Relaxed structures from a DFT study of interstitial Ta at the 30° Shockley partial in Si (Fd-3m)

They can include metastable forms and reference structures, such as a clean host or a free molecule. Learned potentials proposed many of the starting structures, and made any amorphous part.

The defect in the dipole's cell (Si576Ta, charge -1), relaxed in r2SCAN:
577
Lattice="20.5541 -18.8822 0.9265 19.5229 18.8822 -0.7957 0 0 15.3992" pbc="T T T"
Si 11.986 9.032 -0.338
Si 16.499 5.892 -0.161
Si 25.389 6.662 -0.159
Si 25.364 9.012 -0.176
Si 14.227 9.814 -0.223
Si 27.57 9.815 -0.25
Si 14.251 12.184 -0.225
Si 16.552 3.536 -0.089
Si 23.236 3.525 -0.06
Si 23.177 5.878 -0.119
Si 18.725 6.67 -0.127
Si 18.704 9.028 -0.148
Si 20.929 9.807 -0.136
Si 20.937 12.164 -0.113
Si 23.157 12.948 -0.131
Si 16.495 12.964 -0.127
Si 16.572 15.326 -0.074
Si 23.194 15.304 -0.07
Si 21.025 2.74 -0.044
Si 18.811 16.115 -0.04
Si 12.38 -0.41 0.142
Si 18.917 -0.396 0.081
Si 14.551 0.391 0.067
Si 21.124 0.386 0.065
Si 25.747 -2.753 0.233
Si 31.782 -0.67 0.243
Si 12.421 -2.778 0.269
Si 10.286 -6.036 0.445
Si 10.283 -3.727 0.441
Si 30.203 -3.561 0.351
Si 30.249 -5.918 0.46
Si 32.449 -2.915 0.529
Si 8.048 -6.734 0.563
Si 5.878 -2.775 0.673
Si 5.955 -0.394 0.85
Si 3.792 0.407 0.941
Si 39.558 -0.403 1.08
Si 37.369 0.405 1.122
Si 4.065 2.762 1.166
Si 6.333 3.528 1.243
Si 6.374 5.891 1.316
Si 33.107 3.619 1.478
Si 33.128 5.955 1.502
Si 8.623 6.646 1.511
Si 28.712 6.698 1.63
Si 28.692 9.04 1.645
Si 10.865 9.843 1.558
Si 9.188 -0.624 1.72
Si 10.951 2.695 1.677
Si 30.971 2.701 1.739
Si 13.135 5.883 1.669
Si 15.366 6.674 1.747
Si 15.354 9.037 1.715
Si 13.174 3.519 1.757
Si 26.567 3.527 1.813
Si 19.845 5.882 1.807
Si 26.514 5.881 1.754
Si 22.064 6.661 1.804
Si 22.039 9.015 1.786
Si 17.587 9.815 1.772
Si 24.256 9.795 1.756
Si 24.254 12.145 1.776
Si 17.604 12.176 1.795
Si 19.836 12.958 1.82
Si 24.49 0.382 1.95
Si 17.682 2.746 1.859
Si 24.363 2.737 1.864
Si 19.901 3.527 1.869
Si 19.887 15.316 1.885
Si 22.115 16.106 1.879
Si 15.598 -0.398 2.04
Si 22.28 -0.4 1.98
Si 28.931 -0.367 2.009
Si 11.247 0.369 2.038
Si 17.804 0.393 2.002
Si 17.97 -16.103 2.112
Si 20.194 -15.313 2.091
Si 20.175 -3.533 2.109
Si 15.723 -2.752 2.128
Si 22.392 -2.754 2.11
Si 20.243 -12.955 2.16
Si 15.821 -12.155 2.22
Si 22.471 -12.177 2.169
Si 15.82 -9.806 2.24
Si 22.483 -9.818 2.196
Si 18.036 -9.022 2.198
Si 24.713 -9.043 2.237
Si 18.012 -6.67 2.181
Si 24.698 -6.68 2.213
Si 13.568 -5.906 2.249
Si 20.229 -5.888 2.167
Si 13.526 -3.553 2.195
Si 26.888 -3.532 2.191
Si 29.108 -2.715 2.242
Si 26.925 -5.896 2.28
Si 9.169 -2.884 2.331
Ta 33.257 -1.043 2.254
Si 29.191 -9.855 2.389
Si 11.386 -9.067 2.363
Si 11.373 -6.729 2.38
Si 31.401 -6.657 2.425
Si 6.943 -5.961 2.505
Si 6.962 -3.621 2.547
Si 33.803 -3.53 2.544
Si 31.095 0.418 2.487
Si 33.654 -5.888 2.598
Si 7.259 0.365 2.699
Si 36.015 -2.746 2.767
Si 2.728 -0.407 2.862
Si 0.543 0.404 2.916
Si 36.226 -0.349 3.024
Si 7.479 2.706 3.151
Si 34.254 0.855 3.362
Si 34.243 3.117 3.44
Si 9.75 3.435 3.533
Si 9.753 5.827 3.469
Si 32.025 6.718 3.452
Si 11.988 9.04 3.51
Si 29.819 3.662 3.565
Si 29.798 5.981 3.559
Si 11.988 6.657 3.565
Si 14.222 9.843 3.614
Si 27.585 9.802 3.595
Si 14.24 12.224 3.62
Si 14.319 2.738 3.723
Si 27.668 2.747 3.743
Si 16.495 5.888 3.688
Si 23.188 5.877 3.727
Si 18.722 6.668 3.722
Si 25.4 6.666 3.683
Si 18.705 9.027 3.699
Si 25.371 9.017 3.671
Si 20.931 9.808 3.711
Si 20.944 12.166 3.734
Si 23.168 12.949 3.716
Si 16.486 12.987 3.705
Si 21.033 2.741 3.803
Si 16.545 3.529 3.762
Si 23.243 3.523 3.783
Si 23.217 15.308 3.776
Si 16.554 15.353 3.783
Si 18.797 16.12 3.825
Si 18.959 -0.395 3.918
Si 25.537 -0.402 3.924
Si 14.44 0.388 3.947
Si 21.164 0.387 3.901
Si 27.714 0.382 3.87
Si 21.282 -16.111 4.006
Si 23.522 -15.319 4.025
Si 19.054 -2.749 4.024
Si 12.228 -0.428 4.047
Si 16.966 -15.211 4.077
Si 23.577 -12.96 4.098
Si 16.959 -12.88 4.133
Si 19.171 -12.126 4.097
Si 19.16 -9.781 4.122
Si 21.379 -9.015 4.119
Si 21.352 -6.663 4.102
Si 16.899 -5.89 4.108
Si 23.574 -5.891 4.124
Si 16.846 -3.538 4.052
Si 23.523 -3.537 4.057
Si 12.414 -2.775 4.125
Si 25.741 -2.75 4.087
Si 25.818 -12.186 4.158
Si 25.84 -9.818 4.176
Si 14.71 -9.029 4.177
Si 14.69 -6.68 4.163
Si 28.081 -6.655 4.23
Si 30.3 -3.429 4.225
Si 12.504 -9.834 4.262
Si 28.079 -9.035 4.286
Si 10.243 -5.916 4.301
Si 30.313 -5.821 4.324
Si 10.224 -3.555 4.303
Si 8.046 -6.733 4.413
Si 32.539 -2.585 4.442
Si 5.92 -2.795 4.514
Si 6.138 -0.432 4.639
Si 3.933 0.391 4.747
Si 30.856 0.659 4.914
Si 39.505 -0.395 4.956
Si 32.934 -0.295 5.048
Si 37.31 0.398 5.006
Si 4.088 2.756 5.005
Si 6.349 3.522 5.076
Si 6.387 5.891 5.156
Si 33.102 3.719 5.392
Si 33.124 6.033 5.394
Si 8.632 6.653 5.354
Si 10.873 9.859 5.405
Si 10.925 2.681 5.542
Si 30.915 2.916 5.466
Si 13.127 5.874 5.52
Si 28.705 6.703 5.52
Si 28.69 9.043 5.515
Si 13.16 3.505 5.609
Si 26.505 5.89 5.61
Si 15.359 6.674 5.59
Si 22.066 6.661 5.648
Si 15.348 9.043 5.552
Si 22.039 9.014 5.633
Si 17.584 9.82 5.613
Si 24.256 9.792 5.605
Si 24.251 12.141 5.63
Si 17.601 12.183 5.629
Si 17.688 2.744 5.702
Si 24.352 2.74 5.721
Si 19.904 3.527 5.714
Si 26.551 3.537 5.659
Si 19.848 5.882 5.652
Si 19.837 12.956 5.663
Si 19.898 15.313 5.73
Si 22.127 16.108 5.72
Si 15.633 -0.4 5.845
Si 28.926 -0.357 5.783
Si 17.829 0.392 5.822
Si 24.447 0.386 5.843
Si 20.192 -15.313 5.949
Si 22.249 -0.4 5.86
Si 17.967 -16.109 5.978
Si 20.242 -12.953 6.015
Si 22.47 -12.17 6.025
Si 22.487 -9.81 6.048
Si 18.012 -6.662 6.039
Si 20.229 -5.884 6.022
Si 13.531 -3.556 6.043
Si 20.173 -3.531 5.963
Si 26.907 -3.51 6.047
Si 15.727 -2.753 5.969
Si 22.389 -2.752 5.965
Si 11.092 0.349 5.987
Si 15.832 -12.129 6.079
Si 15.825 -9.786 6.098
Si 18.041 -9.011 6.054
Si 24.72 -9.031 6.09
Si 24.71 -6.668 6.063
Si 13.572 -5.909 6.092
Si 26.942 -5.877 6.13
Si 29.142 -2.694 6.113
Si 29.201 -9.845 6.235
Si 11.385 -9.068 6.193
Si 11.375 -6.732 6.182
Si 31.441 -6.636 6.281
Si 9.145 -2.877 6.31
Si 6.938 -5.965 6.36
Si 33.674 -5.833 6.448
Si 6.945 -3.627 6.426
Si 33.713 -3.441 6.418
Si 35.992 -2.742 6.635
Si 2.785 -0.404 6.657
Si 0.595 0.406 6.725
Si 7.097 0.392 6.652
Si 36.18 -0.387 6.924
Si 9.146 -0.623 6.963
Si 7.451 2.724 7.02
Si 33.984 0.44 7.053
Si 34.178 2.802 7.229
Si 9.746 5.833 7.321
Si 32.015 6.759 7.337
Si 9.734 3.444 7.388
Si 29.819 5.932 7.433
Si 11.984 6.656 7.413
Si 11.99 9.038 7.355
Si 27.571 9.813 7.447
Si 29.841 3.582 7.455
Si 16.502 5.888 7.528
Si 25.388 6.665 7.538
Si 18.705 9.03 7.543
Si 25.364 9.014 7.523
Si 14.225 9.836 7.458
Si 14.241 12.213 7.455
Si 14.334 2.737 7.567
Si 27.658 2.768 7.592
Si 16.554 3.532 7.605
Si 23.232 3.527 7.637
Si 23.177 5.88 7.58
Si 18.727 6.671 7.567
Si 20.931 9.806 7.56
Si 20.937 12.163 7.583
Si 23.159 12.946 7.566
Si 16.492 12.965 7.556
Si 16.552 15.323 7.623
Si 23.196 15.302 7.631
Si 27.814 0.419 7.702
Si 21.022 2.742 7.655
Si 18.8 16.11 7.666
Si 12.382 -0.412 7.84
Si 18.914 -0.394 7.781
Si 25.612 -0.395 7.76
Si 14.554 0.39 7.766
Si 21.119 0.388 7.764
Si 21.298 -16.11 7.852
Si 16.876 -15.302 7.923
Si 23.536 -15.321 7.867
Si 23.586 -12.962 7.943
Si 19.137 -12.165 7.949
Si 16.836 -3.532 7.905
Si 23.525 -3.534 7.907
Si 19.042 -2.747 7.875
Si 25.751 -2.747 7.941
Si 16.916 -12.947 7.985
Si 25.827 -12.191 8.003
Si 19.146 -9.809 7.972
Si 25.845 -9.822 8.024
Si 14.705 -9.022 8.035
Si 21.369 -9.028 7.97
Si 14.679 -6.675 8.019
Si 21.351 -6.671 7.951
Si 16.889 -5.885 7.962
Si 23.576 -5.891 7.973
Si 12.422 -2.779 7.968
Si 12.484 -9.788 8.132
Si 28.083 -9.037 8.134
Si 28.085 -6.656 8.083
Si 10.288 -6.039 8.148
Si 10.285 -3.73 8.141
Si 30.325 -3.438 8.108
Si 30.321 -5.829 8.175
Si 8.049 -6.736 8.262
Si 5.88 -2.778 8.372
Si 32.604 -2.697 8.414
Si 5.958 -0.396 8.549
Si 3.796 0.407 8.641
Si 39.561 -0.406 8.767
Si 37.372 0.401 8.821
Si 4.067 2.762 8.867
Si 6.335 3.529 8.942
Si 32.837 -0.377 8.987
Si 6.378 5.893 9.015
Si 33.123 3.604 9.198
Si 33.135 5.945 9.219
Si 8.626 6.648 9.208
Si 10.873 9.841 9.255
Si 9.189 -0.626 9.418
Si 10.951 2.693 9.375
Si 30.913 2.869 9.4
Si 13.137 5.879 9.363
Si 15.369 6.666 9.432
Si 28.696 6.726 9.353
Si 15.357 9.025 9.39
Si 28.684 9.06 9.359
Si 13.175 3.517 9.453
Si 26.55 3.542 9.52
Si 19.844 5.885 9.506
Si 26.503 5.895 9.46
Si 22.064 6.662 9.505
Si 22.038 9.015 9.485
Si 17.588 9.811 9.463
Si 24.255 9.795 9.457
Si 24.253 12.144 9.476
Si 17.602 12.171 9.484
Si 19.834 12.953 9.515
Si 17.682 2.749 9.558
Si 24.35 2.744 9.568
Si 19.901 3.529 9.569
Si 19.885 15.31 9.585
Si 22.113 16.104 9.577
Si 15.599 -0.396 9.742
Si 22.262 -0.399 9.687
Si 28.839 -0.372 9.685
Si 11.248 0.368 9.736
Si 17.804 0.396 9.704
Si 24.464 0.389 9.663
Si 17.97 -16.114 9.816
Si 20.194 -15.318 9.791
Si 20.166 -3.535 9.807
Si 15.722 -2.75 9.829
Si 22.379 -2.753 9.808
Si 20.241 -12.961 9.861
Si 15.822 -12.157 9.928
Si 22.47 -12.178 9.871
Si 15.819 -9.808 9.945
Si 22.484 -9.819 9.896
Si 18.034 -9.025 9.9
Si 24.716 -9.04 9.937
Si 18.009 -6.672 9.883
Si 24.703 -6.678 9.912
Si 20.224 -5.889 9.867
Si 13.525 -3.549 9.897
Si 26.898 -3.526 9.901
Si 13.567 -5.902 9.954
Si 26.934 -5.89 9.982
Si 9.171 -2.885 10.031
Si 29.126 -2.707 9.976
Si 30.915 0.605 9.993
Si 29.198 -9.852 10.087
Si 11.383 -9.057 10.087
Si 11.372 -6.721 10.092
Si 31.445 -6.659 10.131
Si 6.943 -5.965 10.207
Si 6.965 -3.625 10.247
Si 33.694 -5.896 10.31
Si 33.735 -3.526 10.34
Si 7.259 0.362 10.398
Si 36.009 -2.774 10.485
Si 2.725 -0.41 10.557
Si 0.537 0.395 10.613
Si 36.295 -0.423 10.733
Si 7.478 2.703 10.849
Si 34.126 0.354 10.878
Si 34.202 2.737 11.068
Si 9.748 3.43 11.231
Si 9.752 5.819 11.166
Si 32.037 6.691 11.174
Si 11.989 9.019 11.206
Si 29.804 3.695 11.298
Si 29.793 6.006 11.279
Si 11.987 6.642 11.261
Si 14.235 9.785 11.303
Si 27.581 9.805 11.311
Si 14.259 12.14 11.301
Si 14.319 2.74 11.422
Si 27.66 2.756 11.442
Si 16.493 5.891 11.385
Si 23.184 5.88 11.432
Si 18.721 6.67 11.421
Si 25.396 6.67 11.393
Si 18.702 9.028 11.398
Si 25.367 9.02 11.376
Si 20.929 9.807 11.411
Si 20.941 12.165 11.433
Si 16.49 12.945 11.413
Si 23.166 12.948 11.415
Si 21.031 2.743 11.506
Si 16.544 3.532 11.461
Si 23.242 3.525 11.493
Si 16.542 15.305 11.488
Si 23.219 15.306 11.473
Si 18.785 16.102 11.523
Si 18.956 -0.393 11.623
Si 25.531 -0.401 11.625
Si 14.44 0.39 11.648
Si 21.161 0.39 11.611
Si 27.711 0.39 11.59
Si 21.276 -16.119 11.708
Si 23.518 -15.325 11.726
Si 23.504 -3.545 11.749
Si 19.05 -2.748 11.725
Si 12.227 -0.426 11.748
Si 16.881 -15.326 11.77
Si 16.915 -12.968 11.832
Si 23.574 -12.966 11.798
Si 19.132 -12.177 11.796
Si 19.139 -9.819 11.821
Si 21.362 -9.037 11.818
Si 21.339 -6.68 11.798
Si 16.897 -5.892 11.81
Si 23.562 -5.901 11.819
Si 16.844 -3.539 11.753
Si 12.413 -2.772 11.827
Si 25.718 -2.753 11.78
Si 25.815 -12.191 11.857
Si 25.838 -9.825 11.875
Si 14.71 -9.033 11.881
Si 14.689 -6.682 11.865
Si 28.081 -6.667 11.931
Si 12.511 -9.852 11.974
Si 28.077 -9.046 11.984
Si 10.239 -5.908 12.007
Si 30.32 -5.85 12.019
Si 10.223 -3.549 12.006
Si 30.332 -3.462 11.956
Si 8.044 -6.729 12.121
Si 5.922 -2.796 12.212
Si 32.624 -2.745 12.28
Si 6.134 -0.434 12.337
Si 3.926 0.387 12.446
Si 30.976 0.566 12.455
Si 39.501 -0.412 12.653
Si 37.309 0.383 12.719
Si 4.083 2.751 12.704
Si 33.027 -0.442 12.838
Si 6.345 3.514 12.775
Si 6.381 5.881 12.855
Si 33.151 3.541 13.047
Si 30.94 2.82 13.127
Si 33.149 5.897 13.074
Si 8.627 6.636 13.052
Si 10.865 9.824 13.102
Si 10.923 2.681 13.242
Si 13.126 5.872 13.222
Si 28.713 6.692 13.248
Si 28.693 9.036 13.228
Si 13.159 3.504 13.31
Si 26.508 5.887 13.315
Si 15.36 6.666 13.296
Si 15.351 9.029 13.26
Si 22.035 9.015 13.335
Si 17.586 9.81 13.32
Si 24.252 9.794 13.308
Si 24.247 12.143 13.331
Si 17.603 12.17 13.343
Si 29.019 -0.371 13.438
Si 17.685 2.749 13.405
Si 24.361 2.738 13.427
Si 19.903 3.529 13.417
Si 26.563 3.535 13.372
Si 19.845 5.884 13.355
Si 22.063 6.662 13.352
Si 19.837 12.952 13.366
Si 19.901 15.31 13.425
Si 22.128 16.106 13.415
Si 15.631 -0.398 13.546
Si 17.826 0.396 13.525
Si 20.176 -15.325 13.648
Si 22.261 -0.401 13.564
Si 24.466 0.384 13.556
Si 17.95 -16.13 13.68
Si 20.23 -12.968 13.713
Si 22.459 -12.181 13.723
Si 22.477 -9.821 13.745
Si 18.008 -6.676 13.736
Si 20.224 -5.892 13.719
Si 13.531 -3.555 13.744
Si 20.169 -3.536 13.661
Si 26.873 -3.526 13.724
Si 15.727 -2.752 13.67
Si 22.384 -2.756 13.663
Si 11.09 0.35 13.688
Si 15.822 -12.169 13.772
Si 15.818 -9.817 13.794
Si 18.032 -9.03 13.751
Si 24.709 -9.044 13.787
Si 24.695 -6.681 13.756
Si 13.572 -5.908 13.792
Si 26.923 -5.894 13.821
Si 29.098 -2.724 13.787
Si 29.191 -9.867 13.934
Si 11.385 -9.069 13.891
Si 11.375 -6.732 13.881
Si 31.426 -6.686 13.98
Si 9.142 -2.872 14.011
Si 6.934 -5.961 14.064
Si 33.694 -5.983 14.134
Si 6.943 -3.624 14.128
Si 33.741 -3.651 14.15
Si 35.983 -2.796 14.347
Si 2.777 -0.407 14.357
Si 0.583 0.396 14.425
Si 7.093 0.392 14.351
Si 36.19 -0.442 14.632
Si 9.143 -0.62 14.664
Si 7.449 2.723 14.72
Si 33.981 0.243 15.012
Si 34.155 2.66 14.973
Si 9.744 5.83 15.023
Si 32.03 6.715 14.995
Si 9.733 3.442 15.089
Si 29.851 5.852 15.128
Si 11.982 6.652 15.117
Si 29.906 3.473 15.17
Si 14.332 2.739 15.27
Si 27.69 2.744 15.291
Si 27.904 0.401 15.395
Si 21.288 -16.119 15.548
Si 25.673 -0.399 15.455
Si 16.835 -15.347 15.625
Si 23.527 -15.331 15.565
Si 23.574 -12.974 15.64
Si 19.122 -12.184 15.647
Si 21.347 -6.678 15.649
Si 16.837 -3.536 15.604
Si 23.523 -3.537 15.602
Si 19.045 -2.749 15.575
Si 16.899 -12.982 15.682
Si 25.813 -12.21 15.701
Si 19.139 -9.824 15.671
Si 25.824 -9.847 15.721
Si 14.704 -9.033 15.726
Si 21.362 -9.037 15.668
Si 14.679 -6.683 15.714
Si 16.889 -5.89 15.659
Si 23.572 -5.896 15.67
Si 12.491 -9.821 15.809
Si 28.056 -9.077 15.831
Si 28.033 -6.712 15.775
